Relaxed point defects in WSe2 (P63/mmc)

Each is one defect in a periodic cell, named by the atoms that it adds and removes. Nearby atoms may have rearranged, and its site needn't be the most stable one. Unless it was free, the lattice is the bulk crystal's, which may come from another functional.

Li in place of one W atom (LiSe36W17, charge +1), relaxed in r2SCAN+rVV10:
54
Lattice="9.8993 0 0 4.9497 8.5731 0 0 0 13.1494" pbc="T T T"
Se 1.746 0.896 1.602
Se 5.022 0.951 1.613
Se 9.844 3.902 1.627
Se 4.978 6.663 1.623
Se 8.274 6.712 1.564
Se 11.529 6.662 1.599
Se 8.302 0.926 1.653
Se 3.25 3.787 1.656
Se 6.623 3.79 1.658
W 13.174 7.61 3.227
W 3.328 1.826 3.253
W 6.588 1.879 3.348
Li 10.014 1.987 3.282
W 4.942 4.75 3.286
W 11.498 4.831 3.314
W 8.233 4.875 3.274
W 6.683 7.544 3.303
W 9.913 7.631 3.287
Se 1.681 0.861 4.938
Se 8.258 0.998 4.925
Se 3.251 3.778 4.912
Se 4.943 6.683 4.918
Se 4.927 0.942 4.972
Se 6.62 3.831 4.951
Se 9.904 3.934 4.973
Se 8.297 6.674 5.011
Se 11.58 6.732 4.963
Se 3.312 1.911 8.202
Se 6.614 1.906 8.196
Se 9.911 1.911 8.2
Se 4.956 4.769 8.203
Se 8.262 4.768 8.202
Se 11.56 4.769 8.199
Se 6.608 7.625 8.202
Se 9.912 7.627 8.206
Se 13.212 7.629 8.202
W 1.666 0.965 9.863
W 4.968 0.967 9.862
W 8.265 0.963 9.862
W 3.312 3.819 9.862
W 6.616 3.819 9.857
W 9.916 3.822 9.861
W 4.964 6.681 9.866
W 8.262 6.677 9.861
W 11.569 6.68 9.862
Se 3.31 1.91 11.526
Se 6.614 1.913 11.521
Se 9.909 1.913 11.523
Se 4.959 4.766 11.521
Se 8.257 4.769 11.521
Se 11.56 4.771 11.522
Se 6.61 7.628 11.521
Se 9.911 7.628 11.518
Se 13.207 7.632 11.528

Li in place of one W atom (LiSe36W17, atomic moments summing to 0.8 μB), loosely relaxed in r2SCAN+rVV10:
54
Lattice="9.8993 0 0 4.9497 8.5731 0 0 0 13.1494" pbc="T T T"
Se 8.267 6.696 1.537
Se 1.732 0.859 1.605
Se 4.995 0.935 1.591
Se 6.597 3.789 1.634
Se 9.836 3.924 1.611
Se 4.95 6.644 1.611
Se 11.529 6.68 1.586
Se 8.295 0.943 1.661
Se 3.214 3.764 1.656
W 13.178 7.586 3.246
W 3.327 1.789 3.257
W 6.569 1.886 3.303
Li 10.016 1.987 3.269
W 4.92 4.734 3.274
W 11.464 4.844 3.288
W 8.185 4.886 3.27
W 6.667 7.491 3.28
W 9.896 7.62 3.275
Se 1.701 0.839 4.929
Se 8.278 0.982 4.882
Se 3.217 3.756 4.889
Se 6.595 3.811 4.934
Se 9.868 3.936 4.95
Se 4.932 6.656 4.919
Se 4.946 0.929 4.963
Se 8.28 6.673 5.012
Se 11.557 6.714 4.957
Se 3.3 1.906 8.183
Se 6.602 1.905 8.181
Se 9.901 1.908 8.182
Se 4.945 4.763 8.185
Se 8.249 4.763 8.185
Se 11.549 4.765 8.182
Se 6.598 7.621 8.186
Se 9.902 7.624 8.189
Se 13.201 7.625 8.184
W 1.655 0.959 9.847
W 4.956 0.963 9.846
W 8.257 0.96 9.847
W 3.301 3.814 9.847
W 6.603 3.815 9.845
W 9.905 3.817 9.846
W 4.952 6.673 9.848
W 8.252 6.673 9.846
W 11.558 6.673 9.847
Se 3.3 1.905 11.512
Se 6.603 1.906 11.509
Se 9.901 1.908 11.511
Se 4.947 4.761 11.509
Se 8.248 4.764 11.507
Se 11.549 4.765 11.51
Se 6.598 7.622 11.508
Se 9.902 7.623 11.505
Se 13.199 7.625 11.512

Li in place of one W atom (LiSe76W37, charge -3, atomic moments summing to 1.7 μB), relaxed in r2SCAN+rVV10:
114
Lattice="-11.5492 -8.5731 0 -13.1991 5.7154 0 -6.5995 0 -13.1494" pbc="T T T"
Se -16.51 -1.847 -11.554
Se -16.438 -7.666 -11.521
Se -24.731 -4.786 -11.527
Se -21.431 -4.79 -11.512
Se -14.922 -4.807 -11.477
Se -18.153 -4.687 -11.518
Se -26.35 -1.946 -11.55
Se -23.084 -1.921 -11.524
Se -19.808 -1.867 -11.531
Se -13.234 -1.935 -11.526
Se -9.949 -1.938 -11.534
Se -24.784 0.927 -11.526
Se -14.857 0.949 -11.531
Se -11.587 0.921 -11.533
Se -8.294 0.916 -11.503
Se -21.472 0.963 -11.527
Se -18.167 0.978 -11.523
Se -19.815 3.833 -11.51
Se -16.475 3.787 -11.537
W -14.774 -6.776 -9.861
Li -18.121 -6.651 -9.857
W -26.376 -3.831 -9.862
W -23.087 -3.831 -9.863
W -13.231 -3.836 -9.862
W -19.825 -3.75 -9.863
W -16.553 -3.689 -9.862
W -24.739 -0.979 -9.862
W -11.589 -0.982 -9.862
W -8.324 -0.995 -9.862
W -21.453 -0.932 -9.862
W -18.15 -0.925 -9.862
W -14.866 -0.945 -9.862
W -23.142 1.885 -9.862
W -19.825 1.922 -9.862
W -16.492 1.902 -9.862
W -13.215 1.883 -9.862
W -9.954 1.859 -9.862
W -18.107 4.701 -9.862
Se -16.436 -7.667 -8.202
Se -21.43 -4.789 -8.213
Se -14.922 -4.806 -8.246
Se -11.584 -4.789 -8.198
Se -18.152 -4.687 -8.207
Se -26.35 -1.946 -8.174
Se -23.084 -1.921 -8.201
Se -19.808 -1.868 -8.195
Se -13.234 -1.935 -8.197
Se -9.949 -1.939 -8.19
Se -16.51 -1.847 -8.17
Se -14.857 0.949 -8.193
Se -11.587 0.922 -8.191
Se -8.294 0.917 -8.219
Se -21.472 0.963 -8.197
Se -18.167 0.978 -8.201
Se -19.815 3.833 -8.214
Se -16.474 3.788 -8.186
Se -13.182 3.788 -8.198
Se -18.149 -6.668 -4.962
Se -14.851 -6.669 -4.957
Se -23.101 -3.809 -4.951
Se -19.803 -3.811 -4.957
Se -16.501 -3.812 -4.959
Se -13.202 -3.814 -4.951
Se -18.153 -0.953 -4.952
Se -14.85 -0.953 -4.951
Se -11.552 -0.954 -4.952
Se -8.252 -0.952 -4.959
Se -4.952 -0.951 -4.958
Se -19.803 1.905 -4.952
Se -16.501 1.906 -4.951
Se -13.202 1.907 -4.951
Se -9.901 1.906 -4.959
Se -11.551 -6.668 -4.945
Se -9.903 -3.812 -4.949
Se -21.453 -0.954 -4.95
Se -14.852 4.765 -4.95
W -13.203 -7.619 -3.283
W -21.453 -4.762 -3.286
W -18.15 -4.762 -3.294
W -14.852 -4.765 -3.287
W -11.552 -4.762 -3.281
W -8.253 -4.765 -3.286
W -23.099 -1.906 -3.28
W -19.803 -1.906 -3.286
W -16.501 -1.908 -3.289
W -13.201 -1.909 -3.286
W -9.9 -1.906 -3.287
W -6.601 -1.904 -3.288
W -18.152 0.953 -3.287
W -14.851 0.953 -3.286
W -11.55 0.953 -3.289
W -8.251 0.952 -3.294
W -4.95 0.952 -3.292
W -16.502 3.812 -3.287
W -13.2 3.812 -3.285
Se -14.852 -6.669 -1.618
Se -11.552 -6.668 -1.612
Se -23.1 -3.809 -1.614
Se -19.8 -3.812 -1.624
Se -16.502 -3.813 -1.623
Se -13.202 -3.812 -1.616
Se -9.902 -3.81 -1.616
Se -6.604 -3.81 -1.622
Se -21.451 -0.954 -1.614
Se -18.15 -0.954 -1.624
Se -14.852 -0.954 -1.623
Se -11.551 -0.952 -1.623
Se -8.251 -0.951 -1.626
Se -4.952 -0.951 -1.622
Se -16.501 1.906 -1.623
Se -13.2 1.906 -1.621
Se -9.9 1.904 -1.625
Se -6.601 1.906 -1.629
Se -14.852 4.765 -1.616

Li in place of one W atom (LiSe76W37, charge -1), relaxed in r2SCAN+rVV10:
114
Lattice="-11.5492 -8.5731 0 -13.1991 5.7154 0 -6.5995 0 -13.1494" pbc="T T T"
Se -16.405 -7.687 -11.524
Se -24.729 -4.79 -11.529
Se -21.43 -4.786 -11.516
Se -14.941 -4.82 -11.463
Se -18.153 -4.648 -11.52
Se -26.332 -1.951 -11.546
Se -23.085 -1.925 -11.523
Se -19.809 -1.861 -11.523
Se -13.228 -1.941 -11.526
Se -9.939 -1.94 -11.527
Se -16.499 -1.831 -11.549
Se -24.786 0.929 -11.527
Se -14.851 0.949 -11.53
Se -11.583 0.922 -11.526
Se -8.28 0.921 -11.499
Se -21.477 0.959 -11.528
Se -18.171 0.978 -11.522
Se -19.812 3.819 -11.524
Se -16.472 3.781 -11.529
W -14.783 -6.82 -9.859
Li -18.083 -6.632 -9.865
W -26.365 -3.834 -9.86
W -23.086 -3.839 -9.86
W -19.835 -3.754 -9.86
W -13.234 -3.841 -9.859
W -16.585 -3.677 -9.858
W -24.733 -0.972 -9.86
W -11.584 -0.984 -9.86
W -8.296 -0.98 -9.862
W -21.458 -0.934 -9.86
W -18.146 -0.919 -9.859
W -14.849 -0.945 -9.859
W -23.139 1.88 -9.86
W -19.832 1.923 -9.86
W -16.492 1.897 -9.86
W -13.212 1.888 -9.86
W -9.924 1.854 -9.862
W -18.13 4.684 -9.861
Se -14.939 -4.82 -8.254
Se -16.402 -7.688 -8.195
Se -21.43 -4.787 -8.205
Se -11.586 -4.787 -8.193
Se -18.151 -4.646 -8.196
Se -26.331 -1.951 -8.173
Se -23.084 -1.925 -8.197
Se -19.809 -1.861 -8.197
Se -13.226 -1.941 -8.193
Se -9.937 -1.939 -8.195
Se -16.499 -1.83 -8.169
Se -14.851 0.949 -8.189
Se -11.58 0.922 -8.195
Se -8.269 0.927 -8.233
Se -21.476 0.959 -8.192
Se -18.171 0.979 -8.197
Se -19.812 3.82 -8.199
Se -16.473 3.781 -8.191
Se -13.18 3.783 -8.19
Se -18.149 -6.668 -4.957
Se -14.849 -6.67 -4.952
Se -19.802 -3.81 -4.953
Se -16.5 -3.811 -4.954
Se -11.551 -0.953 -4.951
Se -8.251 -0.952 -4.955
Se -4.952 -0.954 -4.951
Se -9.9 1.904 -4.956
Se -11.55 -6.668 -4.944
Se -23.1 -3.81 -4.949
Se -13.202 -3.814 -4.95
Se -9.902 -3.811 -4.948
Se -21.452 -0.953 -4.948
Se -18.151 -0.953 -4.949
Se -14.85 -0.953 -4.95
Se -19.802 1.906 -4.949
Se -16.501 1.906 -4.948
Se -13.202 1.906 -4.95
Se -14.852 4.764 -4.947
W -13.201 -7.62 -3.281
W -21.452 -4.763 -3.287
W -18.15 -4.763 -3.291
W -14.851 -4.765 -3.286
W -11.552 -4.763 -3.281
W -8.252 -4.764 -3.285
W -23.099 -1.906 -3.28
W -19.802 -1.906 -3.286
W -16.5 -1.907 -3.287
W -13.201 -1.908 -3.287
W -9.9 -1.905 -3.287
W -6.602 -1.905 -3.285
W -18.151 0.953 -3.285
W -14.851 0.952 -3.285
W -11.551 0.953 -3.287
W -8.25 0.952 -3.291
W -4.95 0.952 -3.289
W -16.501 3.811 -3.284
W -13.201 3.811 -3.285
Se -14.851 -6.669 -1.619
Se -11.55 -6.667 -1.614
Se -23.1 -3.811 -1.618
Se -19.801 -3.812 -1.624
Se -16.501 -3.813 -1.624
Se -13.202 -3.811 -1.619
Se -9.901 -3.809 -1.618
Se -6.604 -3.811 -1.621
Se -21.45 -0.954 -1.617
Se -18.15 -0.954 -1.623
Se -14.851 -0.954 -1.623
Se -11.551 -0.953 -1.624
Se -8.251 -0.951 -1.624
Se -4.952 -0.951 -1.621
Se -16.501 1.905 -1.621
Se -13.2 1.906 -1.622
Se -9.9 1.904 -1.625
Se -6.601 1.905 -1.627
Se -14.851 4.764 -1.617

Li in place of one W atom (LiSe76W37, charge -2, atomic moments summing to 0.9 μB), relaxed in r2SCAN+rVV10:
114
Lattice="-11.5492 -8.5731 0 -13.1991 5.7154 0 -6.5995 0 -13.1494" pbc="T T T"
Se -16.412 -7.674 -11.523
Se -24.724 -4.774 -11.524
Se -21.426 -4.777 -11.506
Se -14.911 -4.791 -11.485
Se -18.159 -4.681 -11.495
Se -26.347 -1.934 -11.535
Se -23.082 -1.908 -11.521
Se -19.81 -1.851 -11.523
Se -13.235 -1.925 -11.523
Se -9.962 -1.938 -11.535
Se -16.509 -1.842 -11.539
Se -24.782 0.937 -11.522
Se -11.594 0.93 -11.526
Se -8.317 0.911 -11.5
Se -21.469 0.979 -11.524
Se -18.168 0.989 -11.521
Se -14.855 0.956 -11.527
Se -16.459 3.783 -11.535
Se -19.813 3.861 -11.494
Li -18.12 -6.667 -9.859
W -14.78 -6.741 -9.858
W -26.37 -3.829 -9.858
W -23.082 -3.817 -9.856
W -13.231 -3.825 -9.857
W -19.813 -3.739 -9.854
W -16.544 -3.7 -9.854
W -24.731 -0.965 -9.857
W -11.591 -0.975 -9.857
W -8.357 -0.976 -9.858
W -21.456 -0.916 -9.857
W -18.154 -0.91 -9.856
W -14.859 -0.934 -9.856
W -23.14 1.893 -9.857
W -19.822 1.935 -9.857
W -16.492 1.903 -9.857
W -13.216 1.898 -9.857
W -9.961 1.874 -9.857
W -18.072 4.724 -9.86
Se -16.419 -7.669 -8.204
Se -21.427 -4.777 -8.206
Se -14.909 -4.793 -8.228
Se -11.582 -4.779 -8.192
Se -18.158 -4.67 -8.205
Se -26.349 -1.934 -8.18
Se -23.082 -1.908 -8.192
Se -13.234 -1.925 -8.19
Se -9.961 -1.937 -8.18
Se -19.811 -1.849 -8.189
Se -16.508 -1.84 -8.173
Se -11.593 0.93 -8.187
Se -8.311 0.915 -8.22
Se -21.468 0.98 -8.191
Se -18.168 0.991 -8.193
Se -14.855 0.956 -8.186
Se -16.461 3.786 -8.181
Se -13.176 3.8 -8.19
Se -19.812 3.862 -8.224
Se -18.15 -6.667 -4.958
Se -14.85 -6.668 -4.953
Se -19.802 -3.809 -4.954
Se -16.5 -3.81 -4.954
Se -18.152 -0.952 -4.95
Se -8.252 -0.951 -4.956
Se -4.951 -0.951 -4.954
Se -19.802 1.907 -4.95
Se -9.901 1.907 -4.955
Se -11.551 -6.667 -4.943
Se -23.1 -3.808 -4.948
Se -13.202 -3.812 -4.948
Se -9.903 -3.811 -4.947
Se -21.453 -0.952 -4.948
Se -14.85 -0.952 -4.948
Se -11.552 -0.952 -4.949
Se -16.501 1.907 -4.949
Se -13.202 1.908 -4.949
Se -14.852 4.766 -4.947
W -13.203 -7.618 -3.28
W -21.452 -4.761 -3.285
W -18.15 -4.761 -3.29
W -14.851 -4.764 -3.284
W -11.552 -4.762 -3.279
W -8.252 -4.763 -3.284
W -23.099 -1.905 -3.279
W -19.802 -1.904 -3.285
W -16.501 -1.906 -3.286
W -13.201 -1.907 -3.284
W -9.9 -1.904 -3.286
W -6.602 -1.903 -3.287
W -18.152 0.954 -3.286
W -14.851 0.954 -3.284
W -11.551 0.955 -3.286
W -8.251 0.953 -3.292
W -4.95 0.954 -3.289
W -16.502 3.813 -3.284
W -13.201 3.813 -3.284
Se -14.853 -6.668 -1.616
Se -11.551 -6.667 -1.611
Se -23.1 -3.809 -1.614
Se -19.8 -3.81 -1.622
Se -16.501 -3.811 -1.621
Se -13.202 -3.81 -1.614
Se -9.901 -3.809 -1.616
Se -6.603 -3.809 -1.621
Se -21.45 -0.952 -1.614
Se -18.151 -0.952 -1.622
Se -14.852 -0.952 -1.621
Se -11.551 -0.951 -1.621
Se -8.251 -0.95 -1.624
Se -4.953 -0.949 -1.621
Se -16.501 1.907 -1.621
Se -13.2 1.908 -1.62
Se -9.899 1.906 -1.624
Se -6.602 1.906 -1.626
Se -14.852 4.765 -1.615

Li in place of one W atom (LiSe36W17, charge +1), relaxed in HSE06:
54
Lattice="9.8993 0 0 4.9497 8.5731 0 0 0 13.1494" pbc="T T T"
Se 1.755 0.895 1.623
Se 5.024 0.946 1.631
Se 9.845 3.909 1.649
Se 4.98 6.664 1.643
Se 8.276 6.713 1.581
Se 11.523 6.662 1.615
Se 8.289 0.916 1.668
Se 3.25 3.788 1.673
Se 6.625 3.789 1.681
W 13.166 7.612 3.223
W 3.334 1.824 3.251
Li 10.008 1.984 3.282
W 4.938 4.747 3.286
W 11.501 4.837 3.315
W 8.236 4.877 3.274
W 6.685 7.547 3.303
W 9.91 7.629 3.287
W 6.585 1.871 3.352
Se 1.686 0.858 4.916
Se 8.242 0.991 4.909
Se 3.252 3.776 4.894
Se 6.621 3.833 4.931
Se 4.943 6.685 4.896
Se 11.578 6.736 4.945
Se 4.923 0.937 4.954
Se 9.907 3.943 4.951
Se 8.299 6.676 4.993
Se 3.312 1.911 8.223
Se 6.613 1.907 8.218
Se 9.911 1.911 8.222
Se 4.958 4.769 8.224
Se 8.262 4.769 8.222
Se 11.56 4.769 8.22
Se 6.609 7.625 8.223
Se 9.912 7.628 8.226
Se 13.213 7.629 8.224
W 1.667 0.965 9.862
W 4.969 0.967 9.862
W 8.267 0.965 9.862
W 3.314 3.821 9.862
W 6.617 3.82 9.858
W 9.917 3.823 9.861
W 4.965 6.681 9.866
W 8.264 6.679 9.861
W 11.57 6.68 9.862
Se 3.31 1.911 11.504
Se 6.614 1.913 11.5
Se 9.91 1.913 11.502
Se 4.96 4.767 11.5
Se 8.258 4.77 11.5
Se 11.56 4.771 11.501
Se 6.611 7.629 11.501
Se 9.912 7.628 11.498
Se 13.208 7.631 11.506

Li in place of one W atom (LiSe36W17, atomic moments summing to 0.8 μB), relaxed in HSE06:
54
Lattice="9.8993 0 0 4.9497 8.5731 0 0 0 13.1494" pbc="T T T"
Se 1.739 0.86 1.623
Se 5 0.933 1.612
Se 9.836 3.929 1.634
Se 4.952 6.643 1.632
Se 8.266 6.698 1.557
Se 11.524 6.679 1.604
Se 8.287 0.932 1.676
Se 3.215 3.765 1.674
Se 6.6 3.786 1.658
W 13.173 7.588 3.241
W 3.329 1.788 3.253
W 6.569 1.877 3.308
Li 10.012 1.986 3.268
W 4.919 4.732 3.274
W 11.467 4.848 3.289
W 8.189 4.887 3.268
W 6.665 7.494 3.282
W 9.892 7.618 3.274
Se 1.702 0.837 4.906
Se 4.941 0.926 4.943
Se 8.264 0.978 4.867
Se 3.218 3.755 4.868
Se 6.597 3.812 4.912
Se 9.873 3.944 4.928
Se 4.931 6.656 4.896
Se 11.557 6.719 4.936
Se 8.28 6.673 4.991
Se 3.3 1.906 8.206
Se 6.602 1.905 8.204
Se 9.901 1.908 8.205
Se 4.946 4.763 8.208
Se 8.25 4.764 8.207
Se 11.549 4.764 8.204
Se 6.598 7.621 8.208
Se 9.902 7.624 8.21
Se 13.201 7.624 8.207
W 1.656 0.959 9.847
W 4.956 0.963 9.847
W 8.257 0.96 9.847
W 3.303 3.815 9.847
W 6.604 3.816 9.845
W 9.906 3.818 9.847
W 4.954 6.674 9.848
W 8.253 6.674 9.847
W 11.559 6.673 9.847
Se 3.3 1.905 11.491
Se 6.603 1.907 11.488
Se 9.901 1.908 11.489
Se 4.947 4.761 11.487
Se 8.248 4.764 11.486
Se 11.549 4.765 11.489
Se 6.599 7.622 11.487
Se 9.902 7.623 11.484
Se 13.2 7.624 11.49

Li in place of one W atom (LiSe36W17, charge -1), relaxed in HSE06:
54
Lattice="9.8993 0 0 4.9497 8.5731 0 0 0 13.1494" pbc="T T T"
Se 1.733 0.856 1.629
Se 4.976 0.933 1.61
Se 6.593 3.799 1.648
Se 9.865 3.934 1.63
Se 4.94 6.653 1.643
Se 8.273 6.68 1.565
Se 11.547 6.702 1.61
Se 8.256 0.949 1.654
Se 3.21 3.756 1.685
W 3.338 1.777 3.277
W 6.572 1.878 3.272
Li 9.989 1.959 3.268
W 4.915 4.734 3.274
W 8.181 4.877 3.276
W 11.461 4.859 3.276
W 6.66 7.494 3.272
W 9.898 7.619 3.274
W 13.175 7.596 3.272
Se 1.735 0.857 4.92
Se 4.981 0.932 4.939
Se 8.268 0.953 4.879
Se 3.211 3.757 4.867
Se 6.594 3.797 4.901
Se 9.865 3.938 4.925
Se 4.94 6.655 4.903
Se 11.55 6.703 4.938
Se 8.272 6.682 4.984
Se 3.3 1.906 8.201
Se 6.602 1.907 8.202
Se 9.902 1.908 8.202
Se 4.947 4.764 8.206
Se 8.25 4.764 8.203
Se 11.549 4.765 8.201
Se 6.599 7.623 8.204
Se 9.902 7.626 8.208
Se 13.2 7.626 8.201
W 1.657 0.958 9.847
W 4.956 0.964 9.847
W 8.256 0.96 9.847
W 3.301 3.814 9.846
W 6.605 3.815 9.847
W 9.905 3.819 9.846
W 4.953 6.676 9.846
W 8.252 6.673 9.846
W 11.559 6.673 9.846
Se 3.299 1.906 11.492
Se 6.603 1.906 11.492
Se 9.902 1.909 11.491
Se 4.948 4.763 11.487
Se 8.25 4.764 11.488
Se 11.55 4.765 11.491
Se 6.599 7.623 11.49
Se 9.903 7.623 11.486
Se 13.2 7.625 11.491

Li in place of one W atom (LiSe36W17, charge -2, atomic moments summing to 0.9 μB), loosely relaxed in HSE06:
54
Lattice="9.8993 0 0 4.9497 8.5731 0 0 0 13.1494" pbc="T T T"
Se 1.726 0.891 1.642
Se 4.96 0.95 1.624
Se 8.282 6.685 1.598
Se 11.537 6.694 1.62
Se 8.217 0.944 1.664
Se 3.255 3.8 1.682
Se 6.611 3.816 1.666
Se 9.88 3.903 1.665
Se 4.948 6.697 1.666
W 3.345 1.845 3.286
W 6.551 1.893 3.287
Li 9.947 1.934 3.283
W 4.939 4.769 3.288
W 8.224 4.869 3.293
W 11.505 4.852 3.291
W 6.682 7.558 3.282
W 9.896 7.625 3.288
W 13.144 7.598 3.286
Se 1.714 0.9 4.912
Se 8.225 0.946 4.902
Se 3.257 3.798 4.895
Se 6.609 3.814 4.913
Se 9.879 3.914 4.931
Se 4.951 6.7 4.905
Se 4.961 0.949 4.95
Se 8.276 6.694 4.978
Se 11.54 6.697 4.957
Se 3.302 1.91 8.21
Se 6.605 1.909 8.209
Se 9.903 1.911 8.211
Se 4.951 4.768 8.215
Se 8.253 4.767 8.21
Se 11.55 4.767 8.208
Se 6.602 7.628 8.212
Se 9.903 7.629 8.216
Se 13.202 7.63 8.209
W 1.66 0.961 9.857
W 4.957 0.968 9.858
W 8.256 0.962 9.857
W 3.303 3.817 9.857
W 6.609 3.817 9.857
W 9.907 3.822 9.856
W 4.956 6.681 9.856
W 8.254 6.675 9.857
W 11.561 6.675 9.856
Se 3.301 1.909 11.505
Se 6.605 1.909 11.505
Se 9.903 1.911 11.503
Se 4.952 4.767 11.498
Se 8.253 4.767 11.502
Se 11.552 4.767 11.503
Se 6.603 7.627 11.503
Se 9.905 7.626 11.497
Se 13.202 7.628 11.504
